Relaxed surfaces of Sr3Se2As2AlLi (P2/m)

Miller indices refer to the conventional cell with roughly a = 7.6 Å, b = 4.3 Å, c = 14.6 Å, beta = 100.0°. A slab's termination, or an adsorbate's site, needn't be the most stable one. Unless it was free, the lattice is the bulk crystal's, which may come from another functional.

A (112) slab (8 Al, 16 As, 8 Li, 16 Se and 24 Sr atoms), relaxed in r2SCAN+rVV10:
72
Lattice="8.6727 0 0 2.0636 16.8976 0 0 0 26.9551" pbc="T T F"
Li 8.554 11.939 7.941
Se 2.069 6.082 8.413
Se 6.413 6.084 8.43
As 6.302 10.665 8.354
Al 4.141 11.691 8.44
Sr 4.24 8.244 8.459
Sr 8.547 8.26 8.488
As 2.039 10.479 8.489
Sr 4.242 3.862 8.615
Sr 8.597 3.87 8.64
Se 2.07 1.633 8.699
Se 6.438 1.675 8.687
Sr 6.354 16.372 8.942
As 4.267 13.982 9.039
Sr 10.614 16.319 8.972
As 8.422 14.103 9.181
Li 1.9 12.788 9.826
Al 6.439 12.803 9.776
Li 6.393 9.963 10.918
Al 2.05 9.931 10.979
Sr 2.103 6.329 11.549
As 4.164 8.71 11.545
Se 4.276 4.128 11.648
Sr 6.423 6.344 11.556
As 8.62 8.601 11.563
Se 8.609 4.127 11.68
Sr 2.111 1.91 11.815
Sr 6.453 1.911 11.822
Se 6.345 16.628 12.025
Se 10.691 16.607 12.021
Sr 4.187 14.41 12.181
Sr 8.527 14.399 12.229
As 2.14 12.026 12.306
As 6.318 12.145 12.279
Al 4.24 10.811 12.898
Li 8.555 10.817 12.9
Li 4.292 7.99 14.055
Al 8.607 7.995 14.057
As 2.034 6.78 14.65
Sr 4.32 4.407 14.726
As 6.529 6.661 14.676
Sr 8.66 4.397 14.774
Se 2.156 2.199 14.934
Se 6.502 2.178 14.931
Sr 0 -0.001 15.14
Sr 6.393 16.895 15.133
Se 4.238 14.679 15.275
Se 8.57 14.678 15.307
As 8.683 10.097 15.41
As 4.226 10.205 15.392
Sr 2.071 12.477 15.406
Sr 6.423 12.462 15.399
Li 6.454 8.843 16.037
Al 2.124 8.875 15.976
Li 2.274 6.018 17.13
Al 6.407 6.003 17.179
As 4.425 4.704 17.774
As 8.58 4.824 17.916
Sr 6.493 2.434 18.013
Sr 2.233 2.487 17.983
Se 4.345 0.234 18.268
Se 0.041 0.275 18.257
Sr 4.25 14.937 18.315
Sr 8.605 14.945 18.34
Al 8.705 7.116 18.515
As 2.135 8.327 18.466
Sr 4.3 10.546 18.467
Sr 8.606 10.562 18.496
Se 2.106 12.724 18.542
Se 6.434 12.722 18.525
As 6.545 8.142 18.601
Li 4.293 6.867 19.014

A (20-3) slab (8 Al, 16 As, 8 Li, 16 Se and 24 Sr atoms), relaxed in r2SCAN+rVV10:
72
Lattice="4.2783 0 0 0 33.9699 0 0 0 27.0817" pbc="T T F"
Li 2.139 24.946 8.01
As 2.139 6.789 8.277
Al 0 8.099 8.347
Se 2.139 2.277 8.465
Sr 0 4.458 8.513
Se 0 19.235 8.49
Sr 2.139 21.435 8.494
As 0 23.724 8.556
Sr 0 0.03 8.686
Sr 2.139 17.021 8.705
Se 0 14.793 8.762
Se 2.139 31.781 8.751
Sr 2.139 12.567 8.96
Sr 0 29.567 9.02
As 0 10.302 9.101
As 2.139 27.219 9.11
Al 0 25.912 9.773
Li 2.139 9.069 9.909
Li 2.139 6.153 10.958
Al 0 23.116 10.968
Sr 2.139 2.502 11.582
Sr 0 19.479 11.635
As 2.139 21.782 11.552
Se 0 0.274 11.722
As 0 4.83 11.68
Se 2.139 17.255 11.763
Sr 0 15.02 11.882
Sr 2.139 32.011 11.89
Se 2.139 12.802 12.065
Se 0 29.797 12.075
Sr 0 10.586 12.248
As 0 25.267 12.205
Sr 2.139 27.553 12.226
As 2.139 8.26 12.426
Li 2.139 23.955 12.948
Al 0 6.956 12.986
Al 0 4.143 14.096
Li 2.139 21.113 14.134
As 2.139 2.838 14.656
Sr 0 0.513 14.833
Sr 2.139 17.515 14.855
As 0 19.802 14.876
Se 0 15.271 15.007
Se 2.139 32.266 15.017
Sr 2.139 13.057 15.191
Sr 0 30.049 15.2
Se 2.139 27.813 15.318
As 0 6.268 15.402
Se 0 10.825 15.359
Sr 0 25.589 15.446
Sr 2.139 8.596 15.5
As 2.139 23.286 15.53
Li 2.139 4.945 16.124
Al 0 21.953 16.114
Li 2.139 2.03 17.172
Al 0 19.156 17.309
As 0 0.796 17.98
As 2.139 17.849 17.972
Sr 0 15.502 18.062
Sr 2.139 32.501 18.121
Se 2.139 13.287 18.33
Se 0 30.275 18.319
Sr 0 11.069 18.395
Sr 2.139 28.047 18.376
As 0 21.344 18.526
Sr 0 6.64 18.569
Se 2.139 8.821 18.617
Sr 2.139 23.633 18.587
Se 0 25.833 18.591
Al 0 2.999 18.735
As 2.139 4.309 18.805
Li 2.139 20.122 19.072

A (10-2) slab (8 Al, 16 As, 8 Li, 16 Se and 24 Sr atoms), relaxed in r2SCAN+rVV10 with the first 20 atoms held:
72
Lattice="8.5567 0 0 0 19.2191 0 0 0 26.7878" pbc="T T F"
As 2.139 16.048 11.532
As 6.418 16.048 11.532
As 0 0.156 12.718
As 4.278 0.156 12.718
Sr 2.139 2.417 13.157
Sr 6.418 2.417 13.157
Li 2.139 17.948 13.265
Li 6.418 17.948 13.265
Se 0 4.636 13.394
Se 4.278 4.636 13.394
Sr 2.139 6.847 13.637
Sr 6.418 6.847 13.637
Se 0 9.058 13.88
Se 4.278 9.058 13.88
Li 2.139 14.965 14.01
Li 6.418 14.965 14.01
Sr 2.139 11.277 14.118
Sr 6.418 11.277 14.118
As 0 13.538 14.557
As 4.278 13.538 14.557
Se 0 9.985 7.571
Sr 1.977 12.059 7.976
Sr 6.58 12.059 7.976
Se 4.278 14.058 8.053
Se 0 14.244 8.159
Li 2.136 0.583 8.535
Li 6.42 0.583 8.535
Sr 2.167 16.31 8.471
Sr 6.389 16.31 8.471
As 0 18.485 8.888
As 4.278 18.496 8.877
As 2.134 2.605 10.02
As 6.423 2.605 10.02
Sr 0 4.937 10.335
Sr 4.278 4.91 10.34
Al 0 1.224 10.443
Al 4.278 1.214 10.462
Se 2.166 7.085 10.537
Se 6.39 7.085 10.537
Sr 0 9.258 10.51
Sr 4.278 9.22 10.887
Se 2.175 11.53 10.97
Se 6.381 11.53 10.97
Al 0 17.46 11.157
Al 4.278 17.484 11.168
Sr 0 13.76 11.305
Sr 4.278 13.763 11.255
Sr 0 0.039 15.817
As 2.116 16.882 15.79
As 6.441 16.882 15.79
Al 0 15.461 16.13
Al 4.278 15.452 16.121
Se 2.108 2.17 16.246
Se 6.449 2.17 16.246
Sr 4.278 0.027 16.345
Sr 0 4.359 16.45
Sr 4.278 4.333 16.451
Se 2.148 6.544 16.781
Se 6.408 6.544 16.781
Al 4.278 12.422 16.798
Al 0 12.459 16.813
Sr 0 8.716 16.901
Sr 4.278 8.718 16.935
As 2.132 11.054 17.235
As 6.424 11.054 17.235
As 4.278 14.329 18.372
As 0 14.416 18.417
Li 2.126 13.053 18.741
Li 6.43 13.053 18.741
Sr 2.266 16.502 18.83
Sr 6.291 16.502 18.83
Se 4.278 18.529 19.276

A (10-1) slab (8 Al, 16 As, 8 Li, 16 Se and 24 Sr atoms), relaxed in r2SCAN+rVV10:
72
Lattice="8.5567 0 0 0 15.3643 0 0 0 29.6449" pbc="T T F"
Sr 0 14.858 7.706
Se 2.115 13.04 8.202
Se 6.442 13.04 8.202
Li 2.139 6.382 8.932
Li 6.418 6.382 8.932
Sr 4.278 11.079 8.891
Sr 0 11.002 8.963
As 2.149 8.799 9.548
As 6.408 8.799 9.548
As 0 5.291 9.707
As 4.278 5.313 9.719
Sr 2.175 3.115 10.156
Sr 6.382 3.115 10.156
Se 0 0.931 10.351
Al 0 7.681 10.456
Al 4.278 7.696 10.466
Se 4.278 0.99 10.62
Sr 2.193 14.124 11.108
Sr 6.364 14.124 11.108
Se 4.278 11.975 11.845
Se 0 12.005 11.871
Al 0 5.221 12.205
Al 4.278 5.222 12.213
Sr 2.136 9.843 12.498
Sr 6.421 9.843 12.498
As 0 7.581 12.961
As 4.278 7.58 12.978
As 2.131 4.039 13.054
As 6.426 4.039 13.054
Sr 0 1.791 13.604
Sr 4.278 1.787 13.609
Li 2.135 6.464 13.949
Li 6.422 6.464 13.949
Se 2.126 15.021 14.154
Se 6.43 15.021 14.154
Sr 0 12.876 14.824
Sr 4.278 12.88 14.821
Se 2.152 10.735 15.491
Se 6.405 10.735 15.491
Li 2.143 3.927 15.696
Li 6.413 3.927 15.696
Sr 0 8.604 16.035
Sr 4.278 8.601 16.041
As 2.148 6.353 16.59
As 6.409 6.353 16.59
As 0 2.811 16.667
As 4.278 2.811 16.684
Sr 2.143 0.549 17.147
Sr 6.414 0.549 17.147
Al 0 5.17 17.432
Al 4.278 5.171 17.44
Se 0 13.781 17.8
Se 4.278 13.751 17.774
Sr 2.086 11.632 18.536
Sr 6.471 11.632 18.536
Se 0 9.402 19.024
Al 0 2.696 19.179
Al 4.278 2.711 19.189
Se 4.278 9.461 19.294
Sr 2.104 7.277 19.489
Sr 6.453 7.277 19.489
As 0 5.079 19.926
As 4.278 5.101 19.938
As 2.13 1.593 20.097
As 6.427 1.593 20.097
Li 2.139 4.01 20.713
Li 6.417 4.01 20.713
Sr 4.278 14.754 20.682
Sr 0 14.677 20.754
Se 2.164 12.716 21.443
Se 6.393 12.716 21.443
Sr 4.278 10.898 21.939
